Relaxed structures from a DFT study of cyclo[CCH2CH2CHCHCH2CH2CH] adsorbed on Ir(211)

They can include metastable forms and reference structures, such as a clean host or a free molecule. Learned potentials proposed many of the starting structures, and made any amorphous part.

A slab (C8H11Ir72), relaxed in rev-vdW-DF2 with the first 36 atoms held:
91
Lattice="10.5678 0 0 -2.1136 10.3543 0 0 0 25" pbc="T T F"
Ir 9.511 0.863 6
Ir 7.397 2.589 6
Ir 5.284 4.314 6
Ir 3.17 6.04 6
Ir 1.057 7.766 6
Ir -1.057 9.492 6
Ir 3.523 0 6.788
Ir 1.409 1.726 6.788
Ir -0.705 3.451 6.788
Ir 7.75 5.177 6.788
Ir 5.636 6.903 6.788
Ir 3.523 8.629 6.788
Ir 5.988 0.863 7.575
Ir 3.875 2.589 7.575
Ir 1.761 4.314 7.575
Ir -0.352 6.04 7.575
Ir 8.102 7.766 7.575
Ir 5.988 9.492 7.575
Ir 0 0 8.363
Ir 8.454 1.726 8.363
Ir 6.341 3.451 8.363
Ir 4.227 5.177 8.363
Ir 2.114 6.903 8.363
Ir 0 8.629 8.363
Ir 2.466 0.863 9.151
Ir 0.352 2.589 9.151
Ir 8.806 4.314 9.151
Ir 6.693 6.04 9.151
Ir 4.579 7.766 9.151
Ir 2.466 9.492 9.151
Ir 7.045 0 9.938
Ir 4.932 1.726 9.938
Ir 2.818 3.451 9.938
Ir 0.705 5.177 9.938
Ir -1.409 6.903 9.938
Ir 7.045 8.629 9.938
Ir 9.5 0.844 10.719
Ir 7.381 2.568 10.724
Ir 5.272 4.295 10.713
Ir 3.157 6.02 10.722
Ir 1.043 7.751 10.72
Ir -1.067 9.468 10.722
Ir 1.399 1.701 11.456
Ir 9.85 3.431 11.454
Ir 7.734 5.153 11.455
Ir 5.618 6.883 11.451
Ir 3.5 8.612 11.476
Ir 1.4 10.335 11.467
Ir 3.887 2.582 12.247
Ir 6.003 0.852 12.291
Ir 1.77 4.317 12.255
Ir -0.346 6.054 12.259
Ir 8.088 7.79 12.288
Ir 5.984 9.506 12.27
Ir 0.011 0.012 13.139
Ir 8.456 1.733 13.11
Ir 6.344 3.445 13.139
Ir 4.234 5.152 13.145
Ir 2.115 6.895 13.145
Ir 0.022 8.634 13.149
Ir 4.591 7.683 13.749
Ir 2.446 0.868 13.768
Ir 0.348 2.582 13.781
Ir 8.813 4.299 13.78
Ir 6.689 6.001 13.774
Ir 2.452 9.451 13.878
Ir 2.767 3.398 14.498
Ir 0.65 5.106 14.504
Ir 9.104 6.816 14.503
Ir 7.05 8.532 14.531
Ir 4.858 1.707 14.561
Ir 4.911 10.291 14.614
C 3.226 9.704 15.788
H 8.848 1.199 16.117
H 3.628 7.601 16.074
C 4.803 0.607 16.369
C 7.916 0.697 16.405
H 6.984 9.244 16.412
C 5.895 9.605 16.444
H 3.74 0.504 16.655
C 3.601 8.528 16.682
H 7.056 2.577 16.766
C 7.048 1.59 17.263
C 4.994 8.735 17.316
C 5.591 1.194 17.544
H 5.471 7.756 17.471
H 2.822 8.371 17.451
H 5.06 2.087 17.911
H 7.566 1.736 18.232
H 4.911 9.207 18.309
H 5.546 0.458 18.369

A slab (C8H11Ir72), relaxed in rev-vdW-DF2 with the first 36 atoms held:
91
Lattice="10.5678 0 0 -2.1136 10.3543 0 0 0 25" pbc="T T F"
Ir 9.511 0.863 6
Ir 7.397 2.589 6
Ir 5.284 4.314 6
Ir 3.17 6.04 6
Ir 1.057 7.766 6
Ir -1.057 9.492 6
Ir 3.523 0 6.788
Ir 1.409 1.726 6.788
Ir -0.705 3.451 6.788
Ir 7.75 5.177 6.788
Ir 5.636 6.903 6.788
Ir 3.523 8.629 6.788
Ir 5.988 0.863 7.575
Ir 3.875 2.589 7.575
Ir 1.761 4.314 7.575
Ir -0.352 6.04 7.575
Ir 8.102 7.766 7.575
Ir 5.988 9.492 7.575
Ir 0 0 8.363
Ir 8.454 1.726 8.363
Ir 6.341 3.451 8.363
Ir 4.227 5.177 8.363
Ir 2.114 6.903 8.363
Ir 0 8.629 8.363
Ir 2.466 0.863 9.151
Ir 0.352 2.589 9.151
Ir 8.806 4.314 9.151
Ir 6.693 6.04 9.151
Ir 4.579 7.766 9.151
Ir 2.466 9.492 9.151
Ir 7.045 0 9.938
Ir 4.932 1.726 9.938
Ir 2.818 3.451 9.938
Ir 0.705 5.177 9.938
Ir -1.409 6.903 9.938
Ir 7.045 8.629 9.938
Ir 9.493 0.844 10.717
Ir 7.38 2.57 10.717
Ir 5.27 4.291 10.714
Ir 3.158 6.018 10.712
Ir 1.039 7.744 10.715
Ir -1.076 9.474 10.705
Ir 1.388 1.709 11.456
Ir 9.847 3.433 11.457
Ir 7.739 5.159 11.457
Ir 5.62 6.876 11.452
Ir 3.505 8.606 11.458
Ir 1.386 10.331 11.454
Ir 5.992 0.882 12.256
Ir 3.861 2.612 12.283
Ir 1.751 4.327 12.285
Ir -0.322 6.032 12.314
Ir 8.121 7.774 12.256
Ir 6.001 9.497 12.257
Ir 6.342 3.457 13.145
Ir 4.231 5.187 13.124
Ir 2.134 6.903 13.08
Ir -0.002 8.63 13.11
Ir -2.111 10.344 13.135
Ir 8.459 1.728 13.164
Ir 0.335 2.549 13.745
Ir 2.454 0.829 13.769
Ir 8.767 4.28 13.767
Ir 6.668 6.028 13.777
Ir 4.582 7.76 13.779
Ir 2.47 9.486 13.771
Ir 4.88 1.639 14.495
Ir 2.832 3.354 14.543
Ir 6.992 8.552 14.502
Ir 4.881 10.283 14.498
Ir 9.059 6.843 14.552
Ir 0.674 5.135 14.775
H 1.318 7.743 15.475
C 1.03 6.914 16.128
C -0.348 6.573 16.153
H 2.544 3.238 16.337
H 0.234 2.968 16.405
C 1.934 4.279 16.371
C 0.538 3.997 16.632
H 3.672 5.495 16.554
C 2.744 5.322 17.121
H 8.532 5.684 17.127
C 1.989 6.656 17.276
H 2.724 7.475 17.303
C -0.99 5.926 17.364
C -0.246 4.634 17.772
H 9.588 3.9 18.137
H 3.044 4.918 18.107
H -1.01 6.657 18.192
H 1.442 6.689 18.232
H 0.441 4.831 18.61

A slab (C8H11Ir72), relaxed in rev-vdW-DF2 with the first 36 atoms held:
91
Lattice="10.5678 0 0 -2.1136 10.3543 0 0 0 25" pbc="T T F"
Ir 9.511 0.863 6
Ir 7.397 2.589 6
Ir 5.284 4.314 6
Ir 3.17 6.04 6
Ir 1.057 7.766 6
Ir -1.057 9.492 6
Ir 3.523 0 6.788
Ir 1.409 1.726 6.788
Ir -0.705 3.451 6.788
Ir 7.75 5.177 6.788
Ir 5.636 6.903 6.788
Ir 3.523 8.629 6.788
Ir 5.988 0.863 7.575
Ir 3.875 2.589 7.575
Ir 1.761 4.314 7.575
Ir -0.352 6.04 7.575
Ir 8.102 7.766 7.575
Ir 5.988 9.492 7.575
Ir 0 0 8.363
Ir 8.454 1.726 8.363
Ir 6.341 3.451 8.363
Ir 4.227 5.177 8.363
Ir 2.114 6.903 8.363
Ir 0 8.629 8.363
Ir 2.466 0.863 9.151
Ir 0.352 2.589 9.151
Ir 8.806 4.314 9.151
Ir 6.693 6.04 9.151
Ir 4.579 7.766 9.151
Ir 2.466 9.492 9.151
Ir 7.045 0 9.938
Ir 4.932 1.726 9.938
Ir 2.818 3.451 9.938
Ir 0.705 5.177 9.938
Ir -1.409 6.903 9.938
Ir 7.045 8.629 9.938
Ir 9.497 0.839 10.704
Ir 7.382 2.566 10.712
Ir 5.264 4.299 10.713
Ir 3.151 6.02 10.716
Ir 1.042 7.744 10.717
Ir -1.073 9.47 10.717
Ir 1.397 1.7 11.455
Ir 9.845 3.425 11.454
Ir 7.732 5.157 11.458
Ir 5.612 6.883 11.454
Ir 3.508 8.613 11.454
Ir 1.395 10.333 11.455
Ir 5.979 0.892 12.312
Ir 3.889 2.584 12.28
Ir 1.79 4.304 12.292
Ir -0.335 6.049 12.255
Ir 8.103 7.781 12.258
Ir 5.985 9.513 12.264
Ir 10.55 -0.001 13.134
Ir 8.458 1.724 13.106
Ir 6.342 3.475 13.068
Ir 4.237 5.183 13.133
Ir 2.117 6.902 13.147
Ir 0.003 8.631 13.159
Ir 2.416 0.841 13.731
Ir 0.323 2.575 13.773
Ir 8.806 4.322 13.77
Ir 6.687 6.046 13.781
Ir 4.571 7.742 13.78
Ir 2.448 9.438 13.758
Ir 2.728 3.43 14.545
Ir 0.634 5.112 14.501
Ir 9.099 6.843 14.499
Ir 6.978 8.567 14.506
Ir 4.883 10.258 14.575
Ir 4.857 1.671 14.736
H 7.331 2.867 15.375
C 6.521 2.475 16.004
C 6.465 1.055 16.143
H 2.713 0.605 16.174
H 2.65 2.91 16.366
C 3.69 1.032 16.455
C 3.736 2.478 16.454
H 6.069 4.475 16.472
H 2.239 9.446 16.946
C 6.012 3.501 16.988
C 4.474 0.107 17.359
C 5.973 0.438 17.443
C 4.567 3.267 17.458
H 4.083 4.238 17.637
H 4.426 9.873 17.654
H 6.7 3.569 17.852
H 6.183 1.136 18.271
H 4.016 0.092 18.367
H 4.546 2.723 18.418

A slab (C8H11Ir72), relaxed in rev-vdW-DF2 with the first 36 atoms held:
91
Lattice="10.5678 0 0 -2.1136 10.3543 0 0 0 25" pbc="T T F"
Ir 9.511 0.863 6
Ir 7.397 2.589 6
Ir 5.284 4.314 6
Ir 3.17 6.04 6
Ir 1.057 7.766 6
Ir -1.057 9.492 6
Ir 3.523 0 6.788
Ir 1.409 1.726 6.788
Ir -0.705 3.451 6.788
Ir 7.75 5.177 6.788
Ir 5.636 6.903 6.788
Ir 3.523 8.629 6.788
Ir 5.988 0.863 7.575
Ir 3.875 2.589 7.575
Ir 1.761 4.314 7.575
Ir -0.352 6.04 7.575
Ir 8.102 7.766 7.575
Ir 5.988 9.492 7.575
Ir 0 0 8.363
Ir 8.454 1.726 8.363
Ir 6.341 3.451 8.363
Ir 4.227 5.177 8.363
Ir 2.114 6.903 8.363
Ir 0 8.629 8.363
Ir 2.466 0.863 9.151
Ir 0.352 2.589 9.151
Ir 8.806 4.314 9.151
Ir 6.693 6.04 9.151
Ir 4.579 7.766 9.151
Ir 2.466 9.492 9.151
Ir 7.045 0 9.938
Ir 4.932 1.726 9.938
Ir 2.818 3.451 9.938
Ir 0.705 5.177 9.938
Ir -1.409 6.903 9.938
Ir 7.045 8.629 9.938
Ir 9.496 0.839 10.719
Ir 7.385 2.565 10.716
Ir 5.274 4.292 10.704
Ir 3.15 6.02 10.707
Ir 1.046 7.744 10.72
Ir -1.071 9.473 10.715
Ir 7.74 5.155 11.448
Ir 5.616 6.879 11.445
Ir 1.391 1.711 11.458
Ir 9.846 3.427 11.46
Ir 3.483 8.58 11.477
Ir 1.389 10.33 11.458
Ir 5.995 0.862 12.254
Ir 3.868 2.608 12.265
Ir 1.744 4.341 12.286
Ir -0.346 6.043 12.264
Ir 8.137 7.76 12.285
Ir 6.002 9.496 12.256
Ir 8.47 1.722 13.143
Ir 6.327 3.442 13.138
Ir 4.25 5.176 13.061
Ir 0.031 8.617 13.123
Ir -2.089 10.347 13.147
Ir 2.177 6.886 13.379
Ir 8.735 4.275 13.748
Ir 2.463 0.861 13.79
Ir 0.35 2.547 13.771
Ir 6.671 6.018 13.769
Ir 4.63 7.773 13.779
Ir 2.458 9.513 13.784
Ir 4.888 1.666 14.502
Ir 2.798 3.45 14.527
Ir 9.055 6.847 14.527
Ir 6.998 8.561 14.503
Ir 4.889 10.302 14.505
Ir 0.599 5.095 14.61
C 2.186 6.245 15.368
H 1.667 8.288 15.819
C 3.047 5.117 15.876
H 4.127 5.361 15.854
C 1.822 7.345 16.372
C -0.287 5.942 16.479
H 9.161 6.088 16.519
H -0.724 3.833 16.595
C 0.102 4.553 16.627
H 2.676 7.524 17.049
C 0.527 7.036 17.148
H -0.081 7.95 17.222
H 1.334 2.973 17.259
C 2.659 4.678 17.299
C 1.259 4.052 17.472
H 3.403 3.945 17.647
H 2.772 5.553 17.965
H 0.754 6.716 18.181
H 0.969 4.131 18.539

A slab (C8H11Ir72), relaxed in rev-vdW-DF2 with the first 36 atoms held:
91
Lattice="10.5678 0 0 -2.1136 10.3543 0 0 0 25" pbc="T T F"
Ir 9.511 0.863 6
Ir 7.397 2.589 6
Ir 5.284 4.314 6
Ir 3.17 6.04 6
Ir 1.057 7.766 6
Ir -1.057 9.492 6
Ir 3.523 0 6.788
Ir 1.409 1.726 6.788
Ir -0.705 3.451 6.788
Ir 7.75 5.177 6.788
Ir 5.636 6.903 6.788
Ir 3.523 8.629 6.788
Ir 5.988 0.863 7.575
Ir 3.875 2.589 7.575
Ir 1.761 4.314 7.575
Ir -0.352 6.04 7.575
Ir 8.102 7.766 7.575
Ir 5.988 9.492 7.575
Ir 0 0 8.363
Ir 8.454 1.726 8.363
Ir 6.341 3.451 8.363
Ir 4.227 5.177 8.363
Ir 2.114 6.903 8.363
Ir 0 8.629 8.363
Ir 2.466 0.863 9.151
Ir 0.352 2.589 9.151
Ir 8.806 4.314 9.151
Ir 6.693 6.04 9.151
Ir 4.579 7.766 9.151
Ir 2.466 9.492 9.151
Ir 7.045 0 9.938
Ir 4.932 1.726 9.938
Ir 2.818 3.451 9.938
Ir 0.705 5.177 9.938
Ir -1.409 6.903 9.938
Ir 7.045 8.629 9.938
Ir 9.494 0.837 10.715
Ir 7.386 2.564 10.712
Ir 5.273 4.29 10.702
Ir 3.146 6.019 10.712
Ir 1.048 7.741 10.727
Ir -1.071 9.474 10.71
Ir 5.614 6.877 11.447
Ir 1.39 1.715 11.455
Ir 9.851 3.428 11.46
Ir 7.741 5.151 11.453
Ir 3.489 8.588 11.472
Ir 1.386 10.329 11.451
Ir 3.872 2.61 12.249
Ir 5.998 0.868 12.252
Ir 1.737 4.34 12.304
Ir -0.349 6.036 12.265
Ir 8.138 7.763 12.283
Ir 5.999 9.495 12.258
Ir 8.466 1.726 13.148
Ir 6.321 3.448 13.128
Ir 4.251 5.192 13.057
Ir 0.017 8.622 13.107
Ir -2.091 10.345 13.14
Ir 2.168 6.928 13.322
Ir 8.76 4.276 13.743
Ir 2.459 0.876 13.778
Ir 0.326 2.528 13.768
Ir 6.671 6.022 13.768
Ir 4.627 7.78 13.786
Ir 2.459 9.535 13.777
Ir 4.879 1.672 14.5
Ir 9.051 6.856 14.534
Ir 7.001 8.565 14.5
Ir 4.888 10.31 14.501
Ir 2.814 3.351 14.555
Ir 0.565 5.074 14.728
C 2.067 6.487 15.311
H 3.545 4.924 15.381
C 2.483 5.186 15.834
H 1.492 8.502 15.783
C 1.672 7.555 16.322
C -0.418 6.083 16.443
H 9.015 6.282 16.434
H 9.551 4.009 16.687
C -0.147 4.676 16.698
H 2.525 7.744 16.998
C 0.393 7.19 17.111
H -0.24 8.086 17.192
C 2.342 4.849 17.317
H 1.051 3.121 17.482
H 3.138 4.145 17.598
C 0.97 4.211 17.614
H 2.505 5.756 17.921
H 0.639 6.881 18.141
H 0.684 4.381 18.671
